Relaxed structures: I-42d CuInSe2(110) on Fm-3m GeTe(110)

1 cell of CuInSe2(110) on 2 of GeTe(110), with [1-1-1] along [1-1-2]; the film is strained by +2.7% and +2.4% in the plane and −2.1% along its normal. The learned potential PET-MAD placed the film on the substrate, for up to three pairs of terminations. DFT then relaxed up to 6 Å on each side of the interface, with the rest of the substrate held and the rest of the film rigid, and the same atoms of each slab alone.

The interface (11 Cu, 22 Ge, 11 In, 22 Se and 22 Te atoms), relaxed in r2SCAN+rVV10:
88
Lattice="4.2036 5.9447 0 -4.2036 5.9447 0 0 0 57.6" pbc="T T F"
Te 0.003 2.885 7.063
Te 0.002 8.83 7.063
Ge 0.003 0.172 7.356
Ge 0.003 6.117 7.356
Ge -2.098 3.04 8.95
Ge 2.106 3.04 8.95
Te -2.099 5.878 9.193
Te 2.104 5.878 9.193
Te 0 2.919 11.393
Te 0 8.864 11.393
Ge 0.002 0.193 11.476
Ge 0.002 6.138 11.476
Ge -2.102 2.972 13.429
Ge 2.102 2.972 13.429
Te -2.102 5.945 13.429
Te 2.102 5.945 13.429
Ge 0 0 15.531
Te 0 2.972 15.531
Ge 0 5.945 15.531
Te 0 8.917 15.531
Ge -2.102 2.972 17.633
Ge 2.102 2.972 17.633
Te -2.102 5.945 17.633
Te 2.102 5.945 17.633
Ge 0 0 19.734
Te 0 2.972 19.734
Ge 0 5.945 19.734
Te 0 8.917 19.734
Ge -2.102 2.972 21.836
Ge 2.102 2.972 21.836
Te -2.102 5.945 21.836
Te 2.102 5.945 21.836
Ge 0.069 5.768 23.783
Te -0.018 2.977 23.86
Ge -4.077 5.806 23.904
Te -0.01 8.924 23.885
Te -2.101 5.939 26.04
Te 2.107 5.947 26.049
Ge -1.996 8.786 26.155
Ge 2.058 8.815 26.184
Ge 0.058 11.703 27.853
Te 0.007 3.05 28.047
Te -0.012 8.932 28.136
Ge 0.251 5.892 28.181
Se -2.192 6.202 30.284
Se 1.802 6.071 30.371
In -0.257 1.633 30.481
Cu -0.143 7.523 30.474
Se -0.343 9.177 32.224
Cu 1.847 4.633 32.311
In -2.32 4.644 32.359
Se -0.114 3.218 32.545
Se 1.983 6.163 34.204
In -0.227 7.615 34.331
Cu -0.246 1.633 34.377
Se -2.449 6.181 34.476
Se -0.358 3.202 36.223
Cu -2.337 4.639 36.34
In 1.868 4.632 36.34
Se -0.112 9.146 36.461
Se -2.212 6.175 38.223
In -0.234 1.659 38.343
Cu -0.234 7.611 38.345
Se 1.744 6.174 38.46
Se -0.358 9.147 40.227
In -2.336 4.632 40.344
Cu 1.866 4.639 40.344
Se -0.112 3.201 40.465
Se 1.991 6.175 42.227
Cu -0.234 1.666 42.349
In -0.234 7.604 42.347
Se -2.459 6.174 42.464
Se -0.358 3.202 44.231
Cu -2.337 4.639 44.348
In 1.868 4.632 44.348
Se -0.112 9.146 44.469
Se -2.212 6.177 46.215
In -0.208 1.681 46.361
Cu -0.245 7.626 46.401
Se 1.758 6.206 46.452
Se -0.444 9.239 48.224
In -2.386 4.599 48.325
Se -0.102 3.277 48.446
Cu 1.809 4.887 48.495
Cu -0.271 1.287 49.722
In -0.102 7.138 49.697
Se -2.417 6.166 50.396
Se 2.042 6.104 50.532

The strained slab of I-42d CuInSe2(110) alone (11 Cu, 11 In and 22 Se atoms), relaxed in r2SCAN+rVV10:
44
Lattice="4.2036 5.9447 0 -4.2036 5.9447 0 0 0 33.6" pbc="T T F"
Se 1.68 6.12 6.618
Se -2.27 6.188 6.753
In -0.382 1.208 7.448
Cu -0.213 7.237 7.417
Cu 1.927 4.88 8.632
Se -0.367 9.228 8.696
In -2.294 4.615 8.815
Se -0.035 3.301 8.933
Cu -0.232 1.688 10.747
Se 1.97 6.206 10.684
In -0.264 7.632 10.783
Se -2.465 6.177 10.927
Se -0.364 3.206 12.678
Cu -2.344 4.642 12.795
In 1.861 4.635 12.795
Se -0.119 9.15 12.915
Se -2.219 6.178 14.678
In -0.241 1.663 14.797
Cu -0.241 7.614 14.799
Se 1.737 6.177 14.915
Se -0.365 9.151 16.681
In -2.342 4.635 16.799
Cu 1.859 4.642 16.799
Se -0.119 3.205 16.919
Se 1.984 6.178 18.682
Cu -0.241 1.67 18.803
In -0.241 7.607 18.801
Se -2.466 6.177 18.919
Se -0.364 3.206 20.685
Cu -2.344 4.642 20.803
In 1.861 4.635 20.803
Se -0.119 9.15 20.923
Se -2.219 6.18 22.669
In -0.215 1.684 22.815
Se 1.751 6.21 22.906
Cu -0.252 7.63 22.856
Se -0.451 9.243 24.679
In -2.393 4.602 24.78
Se -0.109 3.281 24.901
Cu 1.802 4.89 24.949
Cu -0.278 1.291 26.176
In -0.108 7.142 26.151
Se -2.424 6.17 26.851
Se 2.035 6.108 26.987
